Relaxed structures: Fm-3m MgO(100) on Cmcm InI(010)

5 cells of MgO(100) on 2 of InI(010), with [031] along [101]; the film is strained by +3.7% and +0.7% in the plane and −0.9% along its normal. The learned potential PET-MAD placed the film on the substrate, for up to three pairs of terminations. DFT then relaxed up to 6 Å on each side of the interface, with the rest of the substrate held and the rest of the film rigid, and the same atoms of each slab alone.

The interface (16 I, 16 In, 45 Mg and 45 O atoms), relaxed in r2SCAN+rVV10:
122
Lattice="4.711 4.8519 0 -4.711 4.8519 0 0 0 56" pbc="T T F"
In -3.525 4.851 6.918
In 1.186 4.851 6.918
I -1.167 2.431 7.491
I -1.167 7.283 7.491
I -3.53 4.852 10.127
I 1.181 4.852 10.127
In -1.184 2.416 10.706
In -1.184 7.268 10.706
In 1.178 2.426 13.221
In 1.178 7.278 13.221
I -1.178 4.852 13.81
I 3.533 4.852 13.81
I 1.178 2.426 16.429
I 1.178 7.278 16.429
In -1.178 4.852 17.017
In 3.533 4.852 17.017
In -3.533 4.852 19.536
In 1.178 4.852 19.536
I -1.178 2.426 20.124
I -1.178 7.278 20.124
I -3.533 4.852 22.743
I 1.178 4.852 22.743
In -1.178 2.426 23.332
In -1.178 7.278 23.332
In 1.173 2.345 25.849
In 1.183 7.351 25.849
I 3.423 4.835 26.386
I -1.067 4.864 26.387
I 1.129 2.162 29.11
I 1.228 7.534 29.11
In -1.129 4.825 29.586
In 3.485 4.871 29.584
O -0.231 0.484 32.477
Mg -1.174 2.424 32.546
O 0.701 3.401 32.531
O -2.117 4.363 32.476
Mg -3.061 6.326 32.505
O 1.662 6.299 32.531
O -1.174 7.276 32.504
Mg 0.713 8.226 32.505
Mg 2.577 4.357 32.551
Mg -0.214 5.343 32.551
Mg -0.227 0.478 34.585
O -1.174 2.424 34.603
Mg 0.708 3.392 34.599
Mg -2.121 4.369 34.585
O 2.599 4.362 34.607
O -0.237 5.337 34.607
O -3.06 6.301 34.591
Mg 1.655 6.308 34.599
Mg -1.174 7.276 34.589
O 0.712 8.25 34.591
O -0.231 0.483 36.671
Mg -1.174 2.424 36.67
O 0.711 3.393 36.673
O -2.118 4.364 36.671
Mg 2.597 4.364 36.671
Mg -0.234 5.335 36.671
Mg -3.059 6.304 36.668
O 1.652 6.306 36.673
O -1.174 7.276 36.672
Mg 0.71 8.248 36.668
Mg -0.232 0.483 38.746
O -1.174 2.424 38.746
Mg 0.71 3.394 38.746
Mg -2.116 4.365 38.746
O 2.595 4.365 38.746
O -0.232 5.335 38.746
O -3.059 6.305 38.746
Mg 1.652 6.305 38.746
Mg -1.174 7.276 38.746
O 0.71 8.246 38.746
O -0.232 0.483 40.818
Mg -1.174 2.424 40.818
O 0.71 3.394 40.818
O -2.116 4.365 40.818
Mg 2.595 4.365 40.818
Mg -0.232 5.335 40.818
Mg -3.059 6.305 40.818
O 1.652 6.305 40.818
O -1.174 7.276 40.818
Mg 0.71 8.246 40.818
Mg -0.232 0.483 42.891
O -1.174 2.424 42.891
Mg 0.71 3.394 42.891
Mg -2.116 4.365 42.891
O 2.595 4.365 42.891
O -0.232 5.335 42.891
O -3.059 6.305 42.891
Mg 1.652 6.305 42.891
Mg -1.174 7.276 42.891
O 0.71 8.246 42.891
O -0.234 0.483 44.95
Mg -1.177 2.425 44.966
O 0.708 3.394 44.95
O -2.118 4.364 44.95
Mg 2.592 4.365 44.966
Mg -0.234 5.336 44.966
Mg -3.061 6.306 44.966
O 1.651 6.305 44.95
O -1.176 7.275 44.95
Mg 0.708 8.247 44.966
Mg -0.234 0.485 47.039
O -1.177 2.424 47.021
Mg 0.709 3.396 47.039
Mg -2.118 4.366 47.039
O 2.592 4.365 47.021
O -0.235 5.335 47.021
O -3.062 6.306 47.021
Mg 1.651 6.307 47.039
Mg -1.176 7.277 47.039
O 0.707 8.246 47.021
O -0.234 0.484 49.124
Mg -1.176 2.425 49.103
O 0.708 3.395 49.124
O -2.118 4.366 49.124
Mg 2.593 4.366 49.103
Mg -0.234 5.336 49.103
Mg -3.061 6.307 49.103
O 1.651 6.306 49.124
O -1.176 7.277 49.124
Mg 0.708 8.248 49.103

The strained slab of Fm-3m MgO(100) alone (45 Mg and 45 O atoms), relaxed in r2SCAN+rVV10:
90
Lattice="4.711 4.8519 0 -4.711 4.8519 0 0 0 30.24" pbc="T T F"
O -0.231 0.482 6.798
Mg -1.173 2.423 6.841
O 0.712 3.393 6.798
O -2.115 4.364 6.798
Mg 2.596 4.364 6.841
Mg -0.231 5.334 6.841
Mg -3.057 6.304 6.841
O 1.654 6.304 6.798
O -1.173 7.275 6.798
Mg 0.712 8.245 6.841
Mg -0.23 0.482 8.893
O -1.173 2.423 8.901
Mg 0.712 3.393 8.893
Mg -2.115 4.363 8.893
O 2.596 4.363 8.901
O -0.231 5.334 8.901
O -3.057 6.304 8.901
Mg 1.654 6.304 8.893
Mg -1.173 7.275 8.893
O 0.712 8.245 8.901
O -0.23 0.482 10.972
Mg -1.173 2.423 10.973
O 0.712 3.393 10.972
O -2.115 4.363 10.972
Mg 2.596 4.363 10.973
Mg -0.23 5.334 10.973
Mg -3.057 6.304 10.973
O 1.654 6.304 10.972
O -1.173 7.274 10.972
Mg 0.712 8.245 10.973
Mg -0.23 0.482 13.048
O -1.172 2.422 13.048
Mg 0.712 3.393 13.048
Mg -2.115 4.363 13.048
O 2.596 4.363 13.048
O -0.23 5.334 13.048
O -3.057 6.304 13.048
Mg 1.654 6.304 13.048
Mg -1.172 7.274 13.048
O 0.712 8.245 13.048
O -0.23 0.482 15.12
Mg -1.172 2.422 15.12
O 0.712 3.393 15.12
O -2.115 4.363 15.12
Mg 2.596 4.363 15.12
Mg -0.23 5.334 15.12
Mg -3.057 6.304 15.12
O 1.654 6.304 15.12
O -1.172 7.274 15.12
Mg 0.712 8.245 15.12
Mg -0.23 0.482 17.193
O -1.172 2.422 17.193
Mg 0.712 3.393 17.193
Mg -2.115 4.363 17.193
O 2.596 4.363 17.193
O -0.23 5.334 17.193
O -3.057 6.304 17.193
Mg 1.654 6.304 17.193
Mg -1.172 7.274 17.193
O 0.712 8.245 17.193
O -0.232 0.481 19.252
Mg -1.175 2.423 19.268
O 0.71 3.393 19.252
O -2.116 4.363 19.252
Mg 2.594 4.364 19.268
Mg -0.233 5.335 19.268
Mg -3.059 6.305 19.268
O 1.652 6.304 19.252
O -1.174 7.274 19.252
Mg 0.71 8.246 19.268
Mg -0.232 0.483 21.341
O -1.175 2.423 21.323
Mg 0.71 3.394 21.341
Mg -2.116 4.365 21.341
O 2.594 4.364 21.323
O -0.233 5.334 21.323
O -3.06 6.304 21.323
Mg 1.653 6.306 21.341
Mg -1.174 7.276 21.341
O 0.709 8.245 21.323
O -0.232 0.483 23.426
Mg -1.174 2.424 23.405
O 0.71 3.394 23.426
O -2.116 4.364 23.426
Mg 2.595 4.365 23.405
Mg -0.232 5.335 23.405
Mg -3.059 6.306 23.405
O 1.652 6.305 23.426
O -1.174 7.276 23.426
Mg 0.71 8.246 23.405
